Relaxed crystal structures

Ca3N2 (C2/m), relaxed in r2SCAN:
{"group": "C2/m", "cell": {"a": 13.673, "b": 3.703, "c": 7.741, "beta": 109.7}, "sites": [["N", "4i", 0.1384, 0, 0.8188], ["N", "4i", 0.3485, 0, 0.6799], ["Ca", "4i", 0.2115, 0, 0.1466], ["Ca", "4i", 0.1561, 0, 0.5188], ["Ca", "4i", 0.4669, 0, 0.1956]]}

Mg3N2 (C2/m), relaxed in r2SCAN:
{"group": "C2/m", "cell": {"a": 11.889, "b": 3.24, "c": 6.756, "beta": 108.13}, "sites": [["N", "4i", 0.1402, 0, 0.8183], ["N", "4i", 0.3532, 0, 0.6775], ["Mg", "4i", 0.2068, 0, 0.1427], ["Mg", "4i", 0.1598, 0, 0.5236], ["Mg", "4i", 0.4668, 0, 0.2111]]}

Ca3N2 (C2/m), relaxed in r2SCAN:
{"group": "C2/m", "cell": {"a": 21.587, "b": 3.657, "c": 16.418, "beta": 128.93}, "sites": [["Ca", "2a", 0, 0, 0], ["Ca", "4i", 0.1929, 0, 0.2014], ["Ca", "4i", 0.8189, 0, 0.0964], ["Ca", "4i", 0.5429, 0, 0.1956], ["Ca", "4i", 0.6367, 0, 0.0091], ["N", "4i", 0.251, 0, 0.0988], ["N", "4i", 0.9497, 0, 0.1231], ["N", "4i", 0.6037, 0, 0.1211], ["Ca", "2c", 0, 0, 0.5], ["Ca", "4i", 0.0087, 0, 0.3091], ["Ca", "4i", 0.7229, 0, 0.3993], ["Ca", "4i", 0.3548, 0, 0.2984], ["Ca", "4i", 0.6323, 0, 0.5002], ["N", "4i", 0.1549, 0, 0.4002], ["N", "4i", 0.8237, 0, 0.368], ["N", "4i", 0.4919, 0, 0.3842]]}

Ca3N2 (C2/m), relaxed in r2SCAN:
{"group": "C2/m", "cell": {"a": 6.978, "b": 10.921, "c": 10.031, "beta": 98.12}, "sites": [["N", "4g", 0, 0.324, 0], ["Ca", "4i", 0.4535, 0, 0.1496], ["Ca", "8j", 0.8217, 0.1996, 0.1443], ["N", "4i", 0.7728, 0, 0.2771], ["N", "8j", 0.3074, 0.1678, 0.3355], ["Ca", "4i", 0.1111, 0, 0.3446], ["Ca", "8j", 0.1427, 0.3397, 0.4004]]}

Ca3N2 (C2/m), relaxed in r2SCAN:
{"group": "C2/m", "cell": {"a": 21.294, "b": 3.761, "c": 14.568, "beta": 116.55}, "sites": [["Ca", "4i", 0.0842, 0, 0.252], ["Ca", "4i", 0.044, 0, 0.4444], ["Ca", "4i", 0.1412, 0, 0.0655], ["Ca", "4i", 0.3421, 0, 0.3507], ["Ca", "4i", 0.8159, 0, 0.1337], ["Ca", "4i", 0.6906, 0, 0.4427], ["Ca", "4i", 0.4728, 0, 0.0765], ["Ca", "4i", 0.4456, 0, 0.2641], ["Ca", "4i", 0.7162, 0, 0.2511], ["N", "4i", 0.9136, 0, 0.3656], ["N", "4i", 0.2654, 0, 0.1687], ["N", "4i", 0.2256, 0, 0.3715], ["N", "4i", 0.9307, 0, 0.1293], ["N", "4i", 0.5684, 0, 0.3609], ["N", "4i", 0.5964, 0, 0.1211]]}

Ca3N2 (P-1), relaxed in r2SCAN:
{"group": "P-1", "cell": {"a": 6.467, "b": 6.517, "c": 16.045, "alpha": 84.29, "beta": 97.32, "gamma": 122.46}, "sites": [["N", "2i", 0.3379, 0.6537, 0.0268], ["Ca", "2i", 0.3814, 0.3162, 0.0833], ["Ca", "2i", 0.6903, 0.0203, 0.0878], ["Ca", "2i", 0.987, 0.6152, 0.085], ["N", "2i", 0.0269, -0.027, 0.1556], ["N", "2i", 0.7141, 0.2999, 0.1819], ["Ca", "2i", 0.3673, 0.0291, 0.258], ["Ca", "2i", 0.0121, 0.2534, 0.2716], ["Ca", "2i", 0.7811, 0.6285, 0.255], ["N", "2i", 0.4322, 0.335, 0.3466], ["N", "2i", 0.8094, 0.0247, 0.4046], ["N", "2i", 0.1091, 0.6782, 0.3574], ["Ca", "2i", 0.1506, -0.0023, 0.4314], ["Ca", "2i", 0.7804, 0.3486, 0.4177], ["Ca", "2i", 0.4498, 0.6583, 0.3991]]}

Ca3N2 (P-1), relaxed in PBEsol:
{"group": "P-1", "cell": {"a": 6.404, "b": 6.422, "c": 16.09, "alpha": 84.49, "beta": 97.04, "gamma": 122.41}, "sites": [["N", "2i", 0.3369, 0.6544, 0.0252], ["Ca", "2i", 0.379, 0.3162, 0.0823], ["Ca", "2i", 0.6894, 0.0211, 0.087], ["Ca", "2i", 0.9871, 0.6167, 0.0846], ["N", "2i", 0.0242, -0.027, 0.1538], ["N", "2i", 0.7108, 0.2993, 0.1807], ["Ca", "2i", 0.3607, 0.026, 0.2551], ["Ca", "2i", 0.0109, 0.2593, 0.271], ["Ca", "2i", 0.7727, 0.629, 0.2522], ["N", "2i", 0.4267, 0.3352, 0.3433], ["N", "2i", 0.8085, 0.026, 0.4077], ["N", "2i", 0.1038, 0.6759, 0.3517], ["Ca", "2i", 0.1495, -0.0037, 0.4301], ["Ca", "2i", 0.7759, 0.3527, 0.4154], ["Ca", "2i", 0.4447, 0.6581, 0.3987]]}

Ca3N2 (P-1), relaxed in r2SCAN:
{"group": "P-1", "cell": {"a": 6.257, "b": 6.222, "c": 22.695, "alpha": 83.98, "beta": 85.02, "gamma": 121.36}, "sites": [["N", "2i", 0.324, 0.1542, 0.0161], ["Ca", "2i", 0.92, 0.7849, 0.0612], ["Ca", "2i", 0.6268, 0.087, 0.061], ["Ca", "2i", 0.3226, 0.4881, 0.0611], ["N", "2i", 0.9265, 0.4242, 0.1055], ["N", "2i", 0.5666, 0.7232, 0.1391], ["Ca", "2i", 0.5695, 0.3549, 0.1841], ["Ca", "2i", 0.877, 0.059, 0.1869], ["Ca", "2i", 0.1687, 0.6655, 0.1827], ["N", "2i", 0.1647, -0.0137, 0.237], ["N", "2i", 0.8306, 0.3012, 0.2547], ["Ca", "2i", 0.4186, -0.0163, 0.3111], ["Ca", "2i", 0.1202, 0.2833, 0.3121], ["Ca", "2i", 0.8285, 0.5898, 0.3121], ["N", "2i", 0.4159, 0.2723, 0.3684], ["N", "2i", 0.6823, -0.1448, 0.4808], ["N", "2i", 0.081, 0.5871, 0.3866], ["Ca", "2i", 0.0774, -0.0921, 0.4403], ["Ca", "2i", 0.6754, 0.219, 0.4386], ["Ca", "2i", 0.3723, 0.5168, 0.4356]]}
